Relaxed structures: Fd-3m ZnGa2O4(110) on Imma MgB7(010)

1 cell of ZnGa2O4(110) on 1 of MgB7(010), with [1-10] along [100]; the film is strained by +1.2% and −2.8% in the plane and +1.1% along its normal. The learned potential PET-MAD placed the film on the substrate, for up to three pairs of terminations. DFT then relaxed up to 6 Å on each side of the interface, with the rest of the substrate held and the rest of the film rigid, and the same atoms of each slab alone.

The interface (112 B, 28 Ga, 16 Mg, 56 O and 14 Zn atoms), relaxed in r2SCAN+rVV10:
226
Lattice="5.9545 0 0 0 8.0925 0 0 0 56" pbc="T T F"
Mg 4.498 1.989 6.843
Mg 5.935 5.217 7.314
B 3 4.261 7.827
B 5.944 7.854 7.756
B 0.029 3.065 8.069
B 2.958 0.984 8.214
B 0.026 1.389 8.515
B 2.97 2.672 8.517
B 4.498 0.346 8.611
B 1.458 0.353 8.607
B 1.521 3.699 8.612
B 4.454 3.698 8.643
B 2.051 5.392 8.805
B 3.911 5.39 8.816
B 0.949 6.776 8.829
B 5.014 6.773 8.836
B 0.932 1.325 10.1
B 5.027 1.327 10.112
B 2.05 2.719 10.112
B 3.91 2.719 10.13
B 1.515 4.409 10.274
B 4.447 4.406 10.29
B 2.979 5.47 10.327
B 0.001 6.676 10.341
B 1.471 7.732 10.276
B 4.482 7.734 10.282
B 0.002 4.97 10.961
B 2.977 7.168 10.965
B 0.001 0.204 11.177
B 2.977 3.841 11.178
Mg 2.977 1.097 12.043
Mg 0 2.95 12.043
Mg 1.489 6.069 12.043
Mg 4.466 6.069 12.043
B 0 0.198 12.915
B 2.977 3.848 12.915
B 0 4.98 13.171
B 2.977 7.159 13.171
B 1.506 4.408 13.833
B 4.448 4.408 13.833
B 2.977 5.473 13.787
B 0 6.666 13.787
B 1.471 7.731 13.833
B 4.484 7.731 13.833
B 0.927 1.322 13.981
B 5.027 1.322 13.981
B 2.05 2.724 13.981
B 3.904 2.724 13.981
B 2.05 5.368 15.314
B 3.904 5.368 15.314
B 0.927 6.771 15.314
B 5.027 6.771 15.314
B 1.471 0.361 15.462
B 4.484 0.361 15.462
B 0 1.427 15.508
B 2.977 2.619 15.508
B 1.506 3.685 15.462
B 4.448 3.685 15.462
B 2.977 0.934 16.124
B 0 3.113 16.124
B 2.977 4.244 16.38
B 0 7.894 16.38
Mg 1.489 2.023 17.251
Mg 4.466 2.023 17.251
Mg 0 5.143 17.251
Mg 2.977 6.996 17.251
B 2.977 4.244 18.122
B 0 7.894 18.122
B 2.977 0.934 18.379
B 0 3.113 18.379
B 1.471 0.361 19.041
B 4.483 0.361 19.041
B 0 1.427 18.994
B 2.977 2.619 18.994
B 1.506 3.685 19.041
B 4.448 3.685 19.041
B 2.05 5.368 19.189
B 3.904 5.368 19.189
B 0.927 6.771 19.189
B 5.027 6.771 19.189
B 0.927 1.322 20.522
B 5.027 1.322 20.522
B 2.05 2.724 20.522
B 3.904 2.724 20.522
B 1.506 4.408 20.67
B 4.448 4.408 20.67
B 2.977 5.473 20.716
B 0 6.666 20.716
B 1.471 7.731 20.67
B 4.483 7.731 20.67
B 0 4.98 21.332
B 2.977 7.159 21.332
B 0 0.198 21.588
B 2.977 3.848 21.588
Mg 2.977 1.097 22.459
Mg 0 2.95 22.459
Mg 1.489 6.069 22.459
Mg 4.466 6.069 22.459
B 0.008 0.212 23.339
B 2.976 3.823 23.333
B 0.002 4.971 23.569
B 2.974 7.162 23.584
B 1.506 4.393 24.248
B 4.45 4.404 24.223
B 2.98 5.464 24.187
B 5.945 6.669 24.192
B 4.487 7.735 24.24
B 1.465 7.732 24.263
B 0.934 1.319 24.442
B 5.04 1.324 24.415
B 2.065 2.699 24.431
B 3.914 2.708 24.408
B 2.046 5.363 25.682
B 3.925 5.394 25.682
B 0.882 6.756 25.69
B 4.996 6.763 25.705
B 4.468 0.374 25.848
B 4.472 3.688 25.82
B 1.45 0.363 25.915
B 1.533 3.684 25.873
B 5.944 1.406 25.995
B 3.023 2.618 25.96
B 0.033 3.081 26.479
B 2.997 0.867 26.578
B 3.033 4.262 26.699
B 5.893 7.91 26.767
Mg 2.093 6.663 27.596
Mg 1.809 2.481 27.906
O 3.096 0.182 28.17
Ga 4.922 3.237 28.161
O 3.158 4.118 28.175
Ga 4.968 7.982 28.72
O 1.709 6.344 29.535
O 4.675 1.982 29.569
O 4.868 6.327 29.625
O 1.934 2.019 29.771
Ga 2.037 0.097 29.911
Zn 3.298 5.283 29.856
Zn 0.293 2.593 30.471
O 0.442 0.081 30.943
Ga 0.246 6.255 30.98
O 3.398 0.222 31.117
Ga 3.412 2.1 31.113
O 3.385 4.061 31.308
O 0.375 4.29 31.301
Zn 0.434 1.053 32.638
O 2.033 2.246 32.634
O 4.775 2.239 32.586
Ga 1.885 4.208 32.63
O 1.715 6.13 32.595
O 5.017 6.141 32.623
Ga 4.864 4.209 32.664
Zn 3.362 7.184 32.653
O 3.385 4.108 33.96
O 0.408 4.248 33.96
Ga 3.385 2.155 34.11
Ga 0.408 6.202 34.112
O 0.407 0.063 34.261
O 3.386 0.201 34.261
Ga 1.897 0.132 35.598
Ga 4.873 0.131 35.598
O 2.048 2.084 35.599
O 4.721 2.084 35.599
Zn 0.407 3.164 35.597
Zn 3.385 5.19 35.599
O 1.746 6.271 35.598
O 5.025 6.27 35.598
O 0.408 0.062 36.935
O 3.385 0.202 36.935
Ga 3.385 2.156 37.087
Ga 0.408 6.201 37.085
O 3.385 4.109 37.236
O 0.408 4.247 37.236
Zn 0.407 1.144 38.574
O 2.047 2.224 38.573
O 4.723 2.225 38.573
Ga 1.896 4.178 38.573
Ga 4.874 4.178 38.573
O 1.744 6.13 38.574
O 5.025 6.131 38.574
Zn 3.385 7.21 38.572
O 3.385 4.108 39.91
O 0.408 4.248 39.91
Ga 3.385 2.155 40.06
Ga 0.408 6.202 40.062
O 0.407 0.063 40.211
O 3.386 0.201 40.211
Ga 1.897 0.132 41.548
Ga 4.873 0.131 41.548
O 2.048 2.084 41.549
O 4.721 2.084 41.549
Zn 0.407 3.164 41.547
Zn 3.385 5.19 41.549
O 1.746 6.271 41.548
O 5.025 6.27 41.548
O 0.408 0.062 42.885
O 3.385 0.202 42.885
Ga 3.385 2.156 43.037
Ga 0.408 6.201 43.035
O 3.385 4.109 43.187
O 0.408 4.247 43.187
Zn 0.408 1.09 44.535
O 2.022 2.227 44.499
O 4.748 2.228 44.498
Ga 1.908 4.21 44.515
Ga 4.862 4.211 44.516
O 1.718 6.137 44.528
O 5.051 6.138 44.528
Zn 3.384 7.122 44.458
O 0.408 4.247 45.837
Ga 3.385 2.163 45.914
O 3.385 4.081 45.867
O 3.385 0.231 46.021
Ga 0.408 6.15 46.176
O 0.409 0.079 46.277
Zn 0.41 2.948 47.167
Ga 2.033 0.007 47.385
Ga 4.738 0.008 47.384
O 1.994 1.992 47.426
O 4.78 1.993 47.425
O 1.831 6.285 47.449
O 4.942 6.285 47.45
Zn 3.386 5.126 47.777
O 3.385 0.339 48.791
Ga 3.389 2.216 48.775
O 3.384 3.89 49.231

The strained slab of Fd-3m ZnGa2O4(110) alone (28 Ga, 56 O and 14 Zn atoms), relaxed in r2SCAN+rVV10:
98
Lattice="5.9545 0 0 0 8.0925 0 0 0 34.56" pbc="T T F"
O 3.389 3.887 6.624
O 3.378 0.336 7.061
Ga 3.381 2.212 7.078
Zn 3.379 5.121 8.081
O 1.987 1.993 8.424
O 4.77 1.989 8.428
O 1.823 6.282 8.401
O 4.935 6.281 8.402
Ga 2.025 0.006 8.464
Ga 4.73 0.003 8.467
Zn 0.4 2.945 8.681
O 0.403 0.078 9.573
Ga 0.402 6.146 9.676
O 3.376 0.229 9.83
Ga 3.377 2.161 9.936
O 3.377 4.08 9.984
O 0.401 4.244 10.013
Zn 0.4 1.088 11.314
Ga 1.9 4.208 11.337
Ga 4.854 4.21 11.336
O 1.711 6.136 11.323
O 5.043 6.137 11.324
O 2.013 2.225 11.351
O 4.741 2.226 11.352
Zn 3.377 7.12 11.393
O 3.377 4.108 12.664
O 0.4 4.249 12.664
Ga 3.377 2.155 12.814
Ga 0.4 6.202 12.817
O 0.4 0.063 12.966
O 3.378 0.202 12.966
Ga 1.889 0.133 14.303
Ga 4.865 0.132 14.303
O 2.04 2.085 14.304
O 4.713 2.084 14.303
Zn 0.399 3.164 14.302
Zn 3.377 5.19 14.303
O 1.738 6.272 14.303
O 5.016 6.27 14.303
O 0.4 0.062 15.639
O 3.377 0.203 15.639
Ga 3.377 2.156 15.792
Ga 0.4 6.202 15.789
O 3.377 4.109 15.941
O 0.4 4.248 15.941
Zn 0.4 1.144 17.278
O 2.039 2.224 17.278
O 4.715 2.225 17.278
Ga 1.888 4.178 17.278
Ga 4.866 4.179 17.278
O 1.736 6.131 17.278
O 5.017 6.131 17.279
Zn 3.377 7.211 17.277
O 3.377 4.108 18.614
O 0.4 4.249 18.614
Ga 3.377 2.155 18.764
Ga 0.4 6.202 18.767
O 0.4 0.063 18.916
O 3.378 0.202 18.916
Ga 1.889 0.133 20.253
Ga 4.865 0.132 20.253
O 2.04 2.085 20.254
O 4.713 2.084 20.253
Zn 0.399 3.164 20.252
Zn 3.377 5.19 20.253
O 1.738 6.272 20.253
O 5.016 6.27 20.253
O 0.4 0.062 21.59
O 3.377 0.203 21.589
Ga 3.377 2.156 21.742
Ga 0.4 6.202 21.739
O 3.377 4.109 21.891
O 0.4 4.248 21.891
Zn 0.4 1.09 23.24
O 2.014 2.228 23.203
O 4.74 2.228 23.203
Ga 1.9 4.211 23.22
Ga 4.854 4.211 23.22
O 1.71 6.138 23.233
O 5.043 6.138 23.233
Zn 3.376 7.122 23.162
O 0.4 4.247 24.542
Ga 3.377 2.163 24.619
O 3.377 4.082 24.572
O 3.377 0.232 24.726
Ga 0.4 6.151 24.881
O 0.401 0.08 24.982
Zn 0.402 2.949 25.872
Ga 2.025 0.008 26.09
Ga 4.73 0.008 26.089
O 1.986 1.993 26.131
O 4.772 1.994 26.129
O 1.823 6.285 26.154
O 4.934 6.285 26.155
Zn 3.378 5.127 26.482
O 3.377 0.339 27.496
Ga 3.381 2.216 27.479
O 3.376 3.89 27.936
